Relaxed structures: Ga5As3Se3

In Ga5As3Se3, one Ga atom in 30 (next to 3 As and 1 Se) was replaced by Sn or Hg. All runs used one cell of 66 atoms, in which the atoms and the lattice relaxed.

Ga5As3Se3 (Pmm2), relaxed in r2SCAN+rVV10 (our DFT code):
{"group": "Pmm2", "cell": {"a": 3.935, "b": 11.779, "c": 5.613}, "sites": [["As", "1c", 0.5, 0, 0.2551], ["As", "2g", 0, 0.1717, 0.7583], ["Ga", "1a", 0, 0, 0.0011], ["Ga", "2g", 0, 0.3418, 0.0089], ["Ga", "2h", 0.5, 0.1694, 0.5044], ["Se", "1b", 0, 0.5, 0.7566], ["Se", "2h", 0.5, 0.3452, 0.2778]]}

Sn substituting for Ga (next to 3 As and 1 Se) in Ga5As3Se3 (Pmm2), 1 in 30, relaxed in r2SCAN (our DFT code):
66
Lattice="0 0.0104 -11.3444 0 -11.8896 0.0109 -11.9283 0 0" pbc="T T T"
Ga -3.976 -7.828 -11.289
Ga -3.976 -4.053 -11.28
Ga -7.941 -4.034 -11.298
Ga -0.011 -4.034 -11.298
Ga -3.976 0 -11.339
As -9.94 -0.105 -9.985
Se -9.94 -7.667 -9.874
As -5.963 0.006 -9.899
As -1.99 0.006 -9.899
Se -5.965 -7.807 -9.779
Se -1.987 -7.807 -9.779
Se -9.94 -4.077 -9.8
Se -5.971 -4.057 -9.779
Se -1.981 -4.057 -9.779
Ga -5.929 -9.876 -8.49
Ga -2.023 -9.876 -8.49
Sn -9.94 -9.85 -8.466
Ga -9.94 -2.042 -8.465
Ga -5.962 -1.995 -8.483
Ga -1.991 -1.995 -8.483
As -7.948 -2.034 -7.051
As -3.976 -2.034 -7.056
As -0.004 -2.034 -7.051
As -3.976 -9.844 -7.03
Se -3.976 -5.953 -7.016
Se -7.952 -5.946 -6.995
Se -0.001 -5.946 -6.995
As -7.831 -9.833 -6.936
As -0.122 -9.833 -6.936
Ga -3.976 -0.004 -5.674
Ga -3.976 -7.823 -5.602
Ga -3.976 -4.053 -5.634
Ga -7.95 -4.043 -5.615
Ga -0.002 -4.043 -5.615
Ga -7.94 -0.031 -5.63
Ga -0.012 -0.031 -5.63
Ga -7.927 -7.783 -5.541
Ga -0.025 -7.783 -5.541
As -9.94 0.003 -4.222
As -5.946 -0.01 -4.216
As -2.006 -0.01 -4.216
Se -9.94 -7.816 -4.074
Se -5.934 -7.809 -4.059
Se -2.018 -7.809 -4.059
Se -9.94 -4.057 -4.115
Se -5.957 -4.065 -4.122
Se -1.995 -4.065 -4.122
Ga -9.94 -9.889 -2.796
Ga -5.952 -9.896 -2.797
Ga -2 -9.896 -2.797
Ga -9.94 -2.001 -2.81
Ga -5.947 -2.015 -2.808
Ga -2.005 -2.015 -2.808
As -7.948 -9.852 -1.377
As -3.976 -9.862 -1.357
As -0.005 -9.852 -1.377
Se -7.931 -5.915 -1.377
Se -0.021 -5.915 -1.377
As -3.976 -2.052 -1.364
As -7.943 -2.044 -1.396
As -0.009 -2.044 -1.396
Se -3.976 -5.95 -1.334
Ga -7.904 -7.81 0
Ga -0.048 -7.81 0
Ga -7.915 -0.01 -0.029
Ga -0.038 -0.01 -0.029

Sn substituting for Ga (next to 3 As and 1 Se) in Ga5As3Se3 (Pmm2), 1 in 30, relaxed in PBEsol (our DFT code):
66
Lattice="0 0.0133 -11.2641 0 -11.8387 0.0139 -11.8832 0 0" pbc="T T T"
Ga -7.879 -7.744 -11.253
Ga -0.044 -7.744 -11.253
Ga -3.961 -7.776 -11.201
Ga -7.911 -4.031 -11.217
Ga -3.961 -4.05 -11.198
Ga -0.011 -4.031 -11.217
As -9.903 -0.11 -9.912
Se -9.903 -7.562 -9.774
As -5.939 0.008 -9.827
As -1.983 0.008 -9.827
Se -5.943 -7.719 -9.682
Se -1.979 -7.719 -9.682
Se -9.903 -4.117 -9.712
Se -5.949 -4.087 -9.688
Se -1.973 -4.087 -9.688
Sn -9.903 -9.786 -8.415
Ga -5.908 -9.812 -8.435
Ga -2.014 -9.812 -8.435
Ga -9.903 -2.058 -8.411
Ga -5.939 -2.002 -8.429
Ga -1.983 -2.002 -8.429
As -3.961 -9.79 -6.974
Se -7.92 -5.922 -6.989
Se -3.961 -5.928 -7.011
Se -0.002 -5.922 -6.989
As -7.918 -2.036 -6.999
As -3.961 -2.034 -7.002
As -0.004 -2.036 -6.999
As -7.801 -9.781 -6.879
As -0.121 -9.781 -6.879
Ga -3.961 -7.773 -5.557
Ga -3.961 -4.051 -5.59
Ga -7.92 -4.042 -5.571
Ga -0.003 -4.042 -5.571
Ga -7.913 -0.031 -5.597
Ga -3.961 -0.001 -5.639
Ga -0.01 -0.031 -5.597
Ga -7.9 -7.732 -5.497
Ga -0.022 -7.732 -5.497
As -9.903 0.005 -4.189
As -5.924 -0.007 -4.186
As -1.998 -0.007 -4.186
Se -9.903 -4.088 -4.063
Se -5.935 -4.097 -4.069
Se -1.988 -4.097 -4.069
Se -9.903 -7.729 -4.016
Se -5.912 -7.724 -4.005
Se -2.01 -7.724 -4.005
Ga -9.903 -9.827 -2.778
Ga -5.931 -9.833 -2.779
Ga -1.991 -9.833 -2.779
Ga -9.903 -2.008 -2.796
Ga -5.925 -2.022 -2.795
Ga -1.997 -2.022 -2.795
As -7.919 -9.798 -1.358
As -0.003 -9.798 -1.358
Se -7.897 -5.891 -1.413
Se -3.961 -5.927 -1.369
Se -0.025 -5.891 -1.413
As -3.961 -2.052 -1.351
As -7.913 -2.043 -1.382
As -0.009 -2.043 -1.382
As -3.961 -9.81 -1.34
Ga -7.885 -0.008 -0.032
Ga -3.961 -0.009 0
Ga -0.037 -0.008 -0.032

Sn substituting for Ga (next to 3 As and 1 Se) in Ga5As3Se3 (Pmm2), 1 in 30, relaxed in r2SCAN+rVV10 (our DFT code):
66
Lattice="0 0.017 -11.2557 0 -11.8204 0.0177 -11.861 0 0" pbc="T T T"
Ga -3.954 -7.767 -11.183
Ga -7.898 -4.02 -11.221
Ga -3.954 -4.036 -11.185
Ga -0.009 -4.02 -11.221
Ga -3.954 0.008 -11.242
As -9.884 -0.13 -9.888
Se -9.884 -7.458 -9.789
As -5.933 0.013 -9.814
As -1.975 0.013 -9.814
Se -5.941 -7.727 -9.686
Se -1.966 -7.727 -9.686
Se -9.884 -4.12 -9.724
Se -5.942 -4.058 -9.691
Se -1.966 -4.058 -9.691
Sn -9.884 -9.732 -8.455
Ga -5.908 -9.799 -8.409
Ga -1.999 -9.799 -8.409
Ga -9.884 -2.07 -8.411
Ga -5.931 -1.99 -8.415
Ga -1.977 -1.99 -8.415
As -3.954 -9.778 -6.966
Se -7.903 -5.917 -6.966
Se -3.954 -5.919 -6.991
Se -0.005 -5.917 -6.966
As -7.907 -2.031 -6.992
As -3.954 -2.02 -6.995
As -0.001 -2.031 -6.992
As -7.807 -9.776 -6.873
As -0.101 -9.776 -6.873
Ga -3.954 -7.767 -5.551
Ga -7.902 -4.032 -5.568
Ga -3.954 -4.036 -5.593
Ga -0.006 -4.032 -5.568
Ga -7.9 -0.031 -5.591
Ga -3.954 0.004 -5.623
Ga -0.008 -0.031 -5.591
Ga -7.884 -7.738 -5.495
Ga -0.023 -7.738 -5.495
As -9.884 0.003 -4.186
As -5.916 -0.007 -4.177
As -1.991 -0.007 -4.177
Se -9.884 -4.062 -4.071
Se -5.918 -4.072 -4.077
Se -1.989 -4.072 -4.077
Se -9.884 -7.742 -4.024
Se -5.903 -7.735 -4.01
Se -2.004 -7.735 -4.01
Ga -9.884 -9.822 -2.765
Ga -5.925 -9.825 -2.759
Ga -1.983 -9.825 -2.759
Ga -9.884 -1.999 -2.787
Ga -5.911 -2.013 -2.785
Ga -1.996 -2.013 -2.785
Se -7.855 -5.874 -1.423
Se -0.052 -5.874 -1.423
As -7.898 -2.033 -1.38
As -0.01 -2.033 -1.38
As -11.857 -9.785 -1.339
As -7.911 -9.785 -1.339
As -3.954 -9.8 -1.329
Se -3.954 -5.92 -1.346
As -3.954 -2.045 -1.341
Ga -7.88 -7.728 0.004
Ga -0.027 -7.728 0.004
Ga -7.881 -0.013 -0.018
Ga -0.026 -0.013 -0.018

Sn substituting for Ga (next to 3 As and 1 Se) in Ga5As3Se3 (Pmm2), 1 in 30, relaxed in HSE06 (VASP):
66
Lattice="0 0.011 -11.3751 0 -11.9069 0.0115 -11.9484 0 0" pbc="T T T"
Ga -3.983 0.001 -11.371
Ga -3.983 -7.839 -11.319
Ga -3.983 -4.057 -11.313
Ga -7.954 -4.039 -11.326
Ga -0.011 -4.039 -11.326
As -9.957 -0.098 -10.01
Se -9.957 -7.708 -9.897
As -5.972 0.006 -9.927
As -1.994 0.006 -9.927
Se -5.973 -7.828 -9.81
Se -1.992 -7.828 -9.81
Se -9.957 -4.069 -9.832
Se -5.98 -4.051 -9.814
Se -1.986 -4.051 -9.814
Sn -9.957 -9.873 -8.485
Ga -5.94 -9.892 -8.514
Ga -2.026 -9.892 -8.514
Ga -9.957 -2.041 -8.487
Ga -5.971 -1.997 -8.506
Ga -1.995 -1.997 -8.506
As -7.961 -2.036 -7.071
As -3.983 -2.038 -7.075
As -0.004 -2.036 -7.071
As -3.983 -9.857 -7.049
As -7.849 -9.846 -6.961
As -0.116 -9.846 -6.961
Se -7.966 -5.954 -7.003
Se -3.983 -5.96 -7.024
Se 0 -5.954 -7.003
Ga -3.983 -0.004 -5.69
Ga -7.941 -7.794 -5.553
Ga -3.983 -7.835 -5.616
Ga -0.024 -7.794 -5.553
Ga -3.983 -4.058 -5.644
Ga -7.964 -4.047 -5.628
Ga -0.002 -4.047 -5.628
Ga -7.954 -0.03 -5.647
Ga -0.012 -0.03 -5.647
As -9.957 0.003 -4.234
As -5.957 -0.008 -4.23
As -2.009 -0.008 -4.23
Se -9.957 -7.838 -4.091
Se -5.944 -7.829 -4.078
Se -2.021 -7.829 -4.078
Se -9.957 -4.052 -4.133
Se -5.969 -4.06 -4.138
Se -1.997 -4.06 -4.138
Ga -9.957 -9.904 -2.802
Ga -5.962 -9.91 -2.805
Ga -2.004 -9.91 -2.805
Ga -9.957 -2.002 -2.817
Ga -5.959 -2.015 -2.816
Ga -2.007 -2.015 -2.816
As -7.96 -9.866 -1.38
As -3.983 -9.876 -1.361
As -0.005 -9.866 -1.38
Se -7.949 -5.927 -1.366
Se -0.017 -5.927 -1.366
As -3.983 -2.053 -1.371
As -7.957 -2.047 -1.399
As -0.008 -2.047 -1.399
Se -3.983 -5.96 -1.33
Ga -7.915 -7.825 0.006
Ga -0.05 -7.825 0.006
Ga -7.927 -0.009 -0.029
Ga -0.038 -0.009 -0.029

Hg substituting for Ga (next to 3 As and 1 Se) in Ga5As3Se3 (Pmm2), 1 in 30, relaxed in r2SCAN (our DFT code):
66
Lattice="0 0.0003 -11.3781 0 -11.8647 0.0003 -11.8227 0 0" pbc="T T T"
Ga -11.785 -7.799 -11.372
Ga -7.92 -7.799 -11.372
Ga -3.941 -0.007 -11.351
Ga -3.941 -7.848 -11.304
Ga -11.818 -4.037 -11.345
Ga -7.886 -4.037 -11.345
Ga -3.941 -4.043 -11.294
As -9.852 -0.082 -10.016
As -5.928 -11.856 -9.923
As -1.954 -11.856 -9.923
Se -9.852 -7.617 -9.918
Se -5.935 -7.809 -9.83
Se -1.947 -7.809 -9.83
Se -9.852 -4.105 -9.826
Se -5.926 -4.062 -9.804
Se -1.956 -4.062 -9.804
Ga -9.852 -2.011 -8.563
Hg -9.852 -9.874 -8.517
Ga -5.924 -9.857 -8.499
Ga -1.958 -9.857 -8.499
Ga -5.922 -1.988 -8.514
Ga -1.96 -1.988 -8.514
As -3.941 -9.831 -7.065
As -11.81 -2.017 -7.082
As -7.895 -2.017 -7.082
As -3.941 -2.025 -7.085
As -7.793 -9.815 -6.96
As -0.089 -9.815 -6.96
Se -3.941 -5.956 -7.031
Se -7.878 -5.948 -7.002
Se -0.004 -5.948 -7.002
Ga -7.858 -11.863 -5.671
Ga -0.024 -11.863 -5.671
Ga -11.82 -4.019 -5.653
Ga -7.884 -4.019 -5.653
Ga -3.941 -4.033 -5.668
Ga -3.941 -0.001 -5.691
Ga -7.841 -7.825 -5.569
Ga -3.941 -7.839 -5.608
Ga -0.041 -7.825 -5.569
Se -5.9 -4.065 -4.151
Se -1.982 -4.065 -4.151
As -9.852 -0.007 -4.249
As -5.892 -0.021 -4.218
As -1.99 -0.021 -4.218
Se -9.852 -7.802 -4.096
Se -5.872 -7.778 -4.053
Se -2.01 -7.778 -4.053
Se -9.852 -4.063 -4.137
Ga -9.852 -9.883 -2.828
Ga -5.906 -9.879 -2.809
Ga -1.976 -9.879 -2.809
Ga -9.852 -1.999 -2.834
Ga -5.889 -2.021 -2.819
Ga -1.993 -2.021 -2.819
As -3.941 -9.852 -1.36
As -11.819 -9.839 -1.384
As -7.885 -9.839 -1.384
Se -7.799 -5.901 -1.401
Se -0.083 -5.901 -1.401
As -7.869 -2.045 -1.408
As -3.941 -2.047 -1.35
As -0.013 -2.045 -1.408
Se -3.941 -5.938 -1.314
Ga -7.881 -0.023 -0.03
Ga -0.001 -0.023 -0.03

Hg substituting for Ga (next to 3 As and 1 Se) in Ga5As3Se3 (Pmm2), 1 in 30, relaxed in PBEsol (our DFT code):
66
Lattice="0 0.0008 -11.3051 0 -11.8141 0.0008 -11.7775 0 0" pbc="T T T"
Ga -11.746 -7.75 -11.299
Ga -7.883 -7.75 -11.299
Ga -11.775 -4.035 -11.268
Ga -7.854 -4.035 -11.268
Ga -3.926 -0.008 -11.281
Ga -3.926 -7.802 -11.23
Ga -3.926 -4.043 -11.216
As -5.907 -11.804 -9.856
As -1.945 -11.804 -9.856
As -9.815 -0.064 -9.937
Se -9.815 -7.529 -9.835
Se -5.912 -7.729 -9.746
Se -1.94 -7.729 -9.746
Se -9.815 -4.133 -9.74
Se -5.903 -4.094 -9.716
Se -1.948 -4.094 -9.716
Hg -9.815 -9.783 -8.483
Ga -9.815 -2.017 -8.518
Ga -5.9 -1.997 -8.465
Ga -1.952 -1.997 -8.465
Ga -5.903 -9.798 -8.447
Ga -1.948 -9.798 -8.447
As -3.926 -9.779 -7.017
Se -7.847 -5.926 -6.997
Se -3.926 -5.933 -7.027
Se -0.005 -5.926 -6.997
As -11.762 -2.018 -7.034
As -7.867 -2.018 -7.034
As -3.926 -2.024 -7.037
As -7.776 -9.764 -6.918
As -0.076 -9.764 -6.918
Ga -3.926 0 -5.661
Ga -7.829 -11.812 -5.642
Ga -0.023 -11.812 -5.642
Ga -3.926 -7.791 -5.567
Ga -11.774 -4.017 -5.613
Ga -7.855 -4.017 -5.613
Ga -3.926 -4.03 -5.629
Ga -7.81 -7.778 -5.527
Ga -0.042 -7.778 -5.527
As -9.815 -0.008 -4.221
As -5.87 -0.022 -4.19
As -1.982 -0.022 -4.19
Se -9.815 -4.097 -4.086
Se -5.877 -4.097 -4.103
Se -1.975 -4.097 -4.103
Se -9.815 -7.72 -4.045
Se -5.849 -7.697 -4.001
Se -2.003 -7.697 -4.001
Ga -9.815 -9.825 -2.817
Ga -5.884 -9.822 -2.797
Ga -1.967 -9.822 -2.797
Ga -9.815 -2.009 -2.822
Ga -5.865 -2.03 -2.807
Ga -1.986 -2.03 -2.807
As -11.773 -9.79 -1.37
As -7.856 -9.79 -1.37
Se -7.756 -5.875 -1.434
Se -0.095 -5.875 -1.434
As -7.839 -2.046 -1.394
As -0.013 -2.046 -1.394
As -3.926 -9.803 -1.348
Se -3.926 -5.915 -1.348
As -3.926 -2.049 -1.335
Ga -11.776 -0.023 -0.032
Ga -7.853 -0.023 -0.032

Hg substituting for Ga (next to 3 As and 1 Se) in Ga5As3Se3 (Pmm2), 1 in 30, relaxed in r2SCAN+rVV10 (our DFT code):
66
Lattice="0 -0.0005 -11.2996 0 -11.8062 -0.0005 -11.765 0 0" pbc="T T T"
Ga -11.728 -7.751 -11.294
Ga -7.88 -7.751 -11.294
Ga -11.76 -4.029 -11.264
Ga -7.848 -4.029 -11.264
Ga -3.922 -0.007 -11.272
Ga -3.922 -7.798 -11.229
Ga -3.922 -4.036 -11.213
As -5.9 -11.797 -9.852
As -1.943 -11.797 -9.852
As -9.804 -0.083 -9.945
Se -5.906 -7.745 -9.753
Se -1.937 -7.745 -9.753
Se -9.804 -7.555 -9.836
Se -9.804 -4.107 -9.743
Se -5.898 -4.07 -9.723
Se -1.946 -4.07 -9.723
Hg -9.804 -9.815 -8.466
Ga -9.804 -2.009 -8.503
Ga -5.893 -1.988 -8.456
Ga -1.95 -1.988 -8.456
Ga -5.897 -9.799 -8.443
Ga -1.946 -9.799 -8.443
As -3.922 -9.778 -7.016
Se -7.841 -5.92 -6.987
Se -3.922 -5.928 -7.016
Se -0.002 -5.92 -6.987
As -11.751 -2.012 -7.028
As -7.857 -2.012 -7.028
As -3.922 -2.019 -7.033
As -7.757 -9.762 -6.908
As -0.087 -9.762 -6.908
Ga -3.922 -0.001 -5.654
Ga -3.922 -7.79 -5.572
Ga -11.762 -4.011 -5.615
Ga -7.846 -4.011 -5.615
Ga -3.922 -4.025 -5.632
Ga -7.82 0.001 -5.632
Ga -0.024 0.001 -5.632
Ga -7.804 -7.774 -5.531
Ga -0.04 -7.774 -5.531
As -9.804 -0.008 -4.217
As -5.863 -0.022 -4.185
As -1.981 -0.022 -4.185
Se -9.804 -7.736 -4.055
Se -9.804 -4.071 -4.096
Se -5.87 -4.073 -4.112
Se -1.974 -4.073 -4.112
Se -5.843 -7.714 -4.015
Se -2.001 -7.714 -4.015
Ga -9.804 -9.825 -2.81
Ga -5.878 -9.822 -2.793
Ga -1.966 -9.822 -2.793
Ga -9.804 -2 -2.815
Ga -5.859 -2.023 -2.801
Ga -1.985 -2.023 -2.801
As -11.762 -9.785 -1.371
As -7.847 -9.785 -1.371
Se -7.766 -5.872 -1.42
Se -0.077 -5.872 -1.42
As -7.83 -2.041 -1.395
As -0.014 -2.041 -1.395
As -3.922 -9.798 -1.348
Se -3.922 -5.906 -1.336
As -3.922 -2.043 -1.334
Ga -7.842 -0.023 -0.032
Ga -0.002 -0.023 -0.032

Hg substituting for Ga (next to 3 As and 1 Se) in Ga5As3Se3 (Pmm2), 1 in 30, relaxed in HSE06 (our DFT code) (doubtful: the run may have ended in a false, metastable or unconverged electronic or spin state):
66
Lattice="0 0.0017 -11.4285 0 -11.8998 0.0018 -11.8487 0 0" pbc="T T T"
Ga -3.95 -7.868 -11.353
Ga -11.81 -7.818 -11.421
Ga -7.937 -7.818 -11.421
Ga -11.844 -4.049 -11.393
Ga -7.904 -4.049 -11.393
Ga -3.95 -0.007 -11.407
Ga -3.95 -4.055 -11.346
As -5.941 -11.894 -9.967
As -1.958 -11.894 -9.967
Se -9.874 -7.651 -9.962
As -9.874 -0.071 -10.048
Se -5.947 -7.844 -9.88
Se -1.952 -7.844 -9.88
Se -9.874 -4.106 -9.876
Se -5.937 -4.06 -9.856
Se -1.962 -4.06 -9.856
Hg -9.874 -9.89 -8.554
Ga -9.874 -2.016 -8.602
Ga -5.934 -1.995 -8.551
Ga -1.965 -1.995 -8.551
Ga -5.938 -9.888 -8.548
Ga -1.961 -9.888 -8.548
As -3.95 -9.858 -7.093
As -11.836 -2.027 -7.112
As -7.912 -2.027 -7.112
As -3.95 -2.034 -7.114
As -7.811 -9.843 -6.986
As -0.089 -9.843 -6.986
Se -7.893 -5.964 -7.018
Se -3.95 -5.97 -7.044
Se -0.006 -5.964 -7.018
Ga -11.847 -4.036 -5.674
Ga -7.901 -4.036 -5.674
Ga -3.95 -4.049 -5.686
Ga -7.876 -0.002 -5.702
Ga -3.95 -0.002 -5.722
Ga -0.023 -0.002 -5.702
Ga -3.95 -7.854 -5.63
Ga -7.858 -7.838 -5.591
Ga -0.041 -7.838 -5.591
As -9.874 -0.007 -4.267
Se -9.874 -4.062 -4.16
Se -5.914 -4.062 -4.171
Se -1.985 -4.062 -4.171
As -5.904 -0.018 -4.238
As -1.995 -0.018 -4.238
Se -9.874 -7.837 -4.119
Se -5.886 -7.814 -4.076
Se -2.013 -7.814 -4.076
Ga -9.874 -9.912 -2.842
Ga -5.92 -9.909 -2.823
Ga -1.98 -9.909 -2.823
Ga -9.874 -2.005 -2.848
Ga -5.904 -2.023 -2.834
Ga -1.995 -2.023 -2.834
As -11.845 -9.868 -1.388
As -7.903 -9.868 -1.388
As -3.95 -9.88 -1.365
Se -7.81 -5.92 -1.39
Se -0.089 -5.92 -1.39
As -7.888 -2.05 -1.412
As -3.95 -2.053 -1.359
As -0.012 -2.05 -1.412
Se -3.95 -5.958 -1.307
Ga -11.846 -0.023 -0.032
Ga -7.902 -0.023 -0.032
